Relaxed structures: P4mm BaTiO3(100) on I41/a BaWO4(001)

2 cells of BaTiO3(100) on 1 of BaWO4(001), with [011] along [100]; the film is strained by −0.2% and −1.8% in the plane and +2.1% along its normal. The learned potential PET-MAD placed the film on the substrate, for up to three pairs of terminations. DFT then relaxed up to 6 Å on each side of the interface, with the rest of the substrate held and the rest of the film rigid, and the same atoms of each slab alone.

The interface (16 Ba, 54 O, 10 Ti and 6 W atoms), relaxed in r2SCAN+rVV10:
86
Lattice="5.609 0 0 0 5.609 0 0 0 51.2" pbc="T T F"
O 4.385 2.014 6.862
O 1.208 3.602 6.862
Ba 2.805 5.607 7.782
W 5.605 2.802 7.867
O 0.81 1.493 8.802
O 4.795 4.106 8.812
O 3.533 1.507 9.938
O 2.076 4.098 9.937
Ba 0.001 0 10.924
W 2.805 2.803 10.926
O 1.509 2.088 11.924
O 4.1 3.521 11.924
O 4.1 0.717 13.064
O 1.509 4.892 13.064
W 2.804 0 14.064
Ba 0 2.804 14.064
O 2.088 1.295 15.064
O 3.521 4.314 15.064
O 4.892 1.295 16.204
O 0.717 4.314 16.204
W 0 0 17.204
Ba 2.804 2.804 17.204
O 1.295 0.717 18.204
O 4.314 4.892 18.204
O 4.314 2.088 19.344
O 1.295 3.521 19.344
Ba 2.839 0.014 20.318
W 0.012 2.774 20.353
O 0.633 1.376 21.292
O 4.785 3.978 21.381
O 1.837 3.803 22.007
O 3.459 1.435 22.746
W 2.527 2.842 23.32
Ba 0.033 5.454 23.564
O 1.077 2.288 24.216
O 3.443 4.08 24.234
O 4.968 0.569 26.042
O 2.144 0.475 26.14
Ti 0.585 2.019 26.324
O 4.97 3.346 26.3
Ti 3.344 4.724 26.324
O 2.118 3.349 26.429
O 0.668 1.882 28.212
Ba 3.452 1.934 28.234
Ba 0.635 4.77 28.24
O 3.524 4.808 28.212
O 4.916 3.333 30.238
O 2.112 3.363 30.223
O 2.112 0.533 30.257
O 4.914 0.556 30.271
Ti 0.578 1.945 30.299
Ti 3.385 4.757 30.297
O 0.684 1.943 32.205
O 3.488 4.747 32.205
Ba 3.44 1.95 32.309
Ba 0.635 4.755 32.309
O 2.129 0.53 34.282
O 4.921 0.553 34.282
O 4.933 3.334 34.282
O 2.117 3.358 34.282
Ti 0.575 1.955 34.399
Ti 3.38 4.76 34.399
O 0.684 1.943 36.264
O 3.488 4.747 36.264
Ba 3.44 1.95 36.367
Ba 0.635 4.755 36.367
O 2.129 0.53 38.34
O 4.921 0.553 38.341
O 4.933 3.334 38.34
O 2.117 3.358 38.341
Ti 0.575 1.955 38.458
Ti 3.38 4.76 38.458
O 0.67 1.946 40.357
Ba 3.446 1.949 40.375
Ba 0.642 4.754 40.375
O 3.474 4.751 40.357
O 2.065 0.543 42.429
O 4.87 0.549 42.428
O 4.869 3.347 42.429
O 2.065 3.354 42.428
Ti 0.646 1.939 42.475
Ti 3.45 4.743 42.475
Ba 3.459 1.947 44.324
Ba 0.655 4.751 44.324
O 0.661 1.946 44.353
O 3.465 4.75 44.353

The strained slab of P4mm BaTiO3(100) alone (10 Ba, 30 O and 10 Ti atoms), relaxed in r2SCAN+rVV10:
50
Lattice="5.609 0 0 0 5.609 0 0 0 32" pbc="T T F"
O 2.129 0.541 6.922
O 4.934 0.582 6.921
O 4.933 3.345 6.922
O 2.129 3.386 6.921
Ti 0.547 1.963 7.066
Ti 3.352 4.768 7.066
O 0.657 1.963 8.916
Ba 3.415 1.964 8.912
Ba 0.61 4.768 8.911
O 3.461 4.768 8.916
O 2.078 0.548 10.956
O 4.882 0.574 10.955
Ti 0.538 1.965 11.022
O 2.077 3.378 10.955
O 4.883 3.353 10.956
Ti 3.342 4.769 11.022
O 0.644 1.96 12.916
O 3.449 4.765 12.916
Ba 3.4 1.968 13.02
Ba 0.596 4.772 13.02
O 2.089 0.547 14.993
O 4.882 0.571 14.993
O 2.077 3.375 14.993
O 4.893 3.352 14.993
Ti 0.536 1.972 15.11
Ti 3.34 4.777 15.11
O 0.644 1.96 16.975
O 3.449 4.765 16.975
Ba 3.4 1.968 17.079
Ba 0.596 4.772 17.079
O 2.089 0.547 19.052
O 4.882 0.571 19.052
O 2.077 3.375 19.052
O 4.893 3.352 19.052
Ti 0.536 1.972 19.169
Ti 3.34 4.777 19.169
O 0.63 1.963 21.068
Ba 3.407 1.967 21.087
Ba 0.602 4.771 21.087
O 3.435 4.768 21.068
O 2.025 0.56 23.14
O 4.83 0.567 23.14
O 2.025 3.371 23.14
O 4.829 3.365 23.14
Ti 0.606 1.956 23.186
Ti 3.411 4.761 23.186
Ba 3.42 1.964 25.035
Ba 0.615 4.769 25.035
O 0.621 1.963 25.065
O 3.426 4.768 25.065

The interface (16 Ba, 54 O, 10 Ti and 6 W atoms), relaxed in r2SCAN+rVV10:
86
Lattice="5.609 0 0 0 5.609 0 0 0 51.2" pbc="T T F"
O 4.385 2.014 6.683
O 1.208 3.602 6.682
Ba 2.805 5.607 7.603
W 5.605 2.802 7.688
O 0.81 1.493 8.622
O 4.795 4.106 8.633
O 3.533 1.507 9.758
O 2.076 4.098 9.757
Ba 0.001 0 10.745
W 2.805 2.803 10.746
O 1.509 2.088 11.744
O 4.1 3.521 11.744
O 4.1 0.717 12.884
O 1.509 4.892 12.884
W 2.804 0 13.884
Ba 0 2.804 13.884
O 2.088 1.295 14.884
O 3.521 4.314 14.884
O 4.892 1.295 16.024
O 0.717 4.314 16.024
W 0 0 17.024
Ba 2.804 2.804 17.024
O 1.295 0.717 18.024
O 4.314 4.892 18.024
O 4.314 2.088 19.164
O 1.295 3.521 19.164
Ba 2.83 0.005 20.139
W 0.011 2.777 20.171
O 0.662 1.415 21.132
O 4.808 3.984 21.209
O 1.912 3.913 21.929
O 3.435 1.312 22.546
W 2.579 2.782 23.131
Ba 5.581 5.45 23.418
O 1.138 2.274 24.034
O 3.635 3.779 24.15
O 0.003 5.338 26.244
O 2.791 2.405 26.546
Ba 5.549 2.521 26.471
Ba 2.778 5.273 26.481
O 1.364 1.065 28.414
O 4.202 1.052 28.402
Ti 2.745 2.487 28.375
O 1.373 3.887 28.368
O 4.189 3.904 28.375
Ti 5.56 5.313 28.442
O 2.794 2.478 30.442
Ba 5.562 2.489 30.42
Ba 2.759 5.286 30.422
O 5.591 5.275 30.376
O 1.413 1.087 32.385
O 4.229 1.064 32.385
O 1.424 3.869 32.385
O 4.217 3.892 32.385
Ti 2.675 2.489 32.502
Ti 5.48 5.294 32.502
O 2.784 2.477 34.367
O 5.589 5.282 34.367
Ba 5.54 2.485 34.471
Ba 2.736 5.289 34.471
O 1.413 1.087 36.444
O 4.229 1.064 36.444
O 1.424 3.869 36.444
O 4.217 3.892 36.444
Ti 2.675 2.489 36.561
Ti 5.48 5.294 36.561
O 2.784 2.477 38.426
O 5.589 5.282 38.426
Ba 5.54 2.485 38.53
Ba 2.736 5.289 38.53
O 1.403 1.097 40.478
O 4.209 1.062 40.477
Ti 2.684 2.481 40.516
O 1.404 3.866 40.477
O 4.208 3.901 40.478
Ti 5.488 5.285 40.516
O 2.783 2.481 42.476
O 5.588 5.286 42.476
Ba 5.54 2.482 42.562
Ba 2.736 5.286 42.562
Ti 2.644 2.482 44.392
Ti 5.448 5.287 44.392
O 1.46 1.111 44.501
O 4.264 1.052 44.501
O 1.459 3.856 44.501
O 4.264 3.916 44.501

The strained slab of P4mm BaTiO3(100) alone (10 Ba, 30 O and 10 Ti atoms), relaxed in r2SCAN+rVV10:
50
Lattice="5.609 0 0 0 5.609 0 0 0 32" pbc="T T F"
O 2.769 2.482 6.987
Ba 5.599 2.479 7.019
Ba 2.795 5.284 7.019
O 5.574 5.286 6.987
O 1.366 1.076 8.91
O 4.171 1.082 8.91
Ti 2.802 2.482 8.913
O 1.367 3.886 8.91
O 4.17 3.881 8.91
Ti 5.606 5.287 8.913
O 2.785 2.48 10.93
Ba 5.574 2.484 10.947
Ba 2.769 5.288 10.947
O 5.589 5.284 10.93
O 1.413 1.089 12.902
O 4.23 1.066 12.902
O 1.425 3.87 12.902
O 4.218 3.894 12.902
Ti 2.676 2.491 13.019
Ti 5.481 5.296 13.019
O 2.785 2.479 14.884
O 5.59 5.284 14.884
Ba 5.541 2.487 14.988
Ba 2.736 5.291 14.988
O 1.413 1.089 16.961
O 4.23 1.066 16.961
O 1.425 3.87 16.961
O 4.218 3.894 16.961
Ti 2.676 2.491 17.078
Ti 5.481 5.296 17.078
O 2.785 2.479 18.943
O 5.59 5.284 18.943
Ba 5.541 2.487 19.047
Ba 2.736 5.291 19.047
O 1.404 1.098 20.996
O 4.21 1.063 20.995
Ti 2.685 2.483 21.033
O 1.405 3.868 20.995
O 4.209 3.903 20.996
Ti 5.489 5.287 21.033
O 2.784 2.483 22.993
O 5.589 5.288 22.993
Ba 5.541 2.484 23.079
Ba 2.737 5.288 23.079
Ti 2.644 2.484 24.909
Ti 5.449 5.288 24.909
O 1.461 1.113 25.019
O 4.265 1.054 25.018
O 1.46 3.858 25.018
O 4.265 3.917 25.019
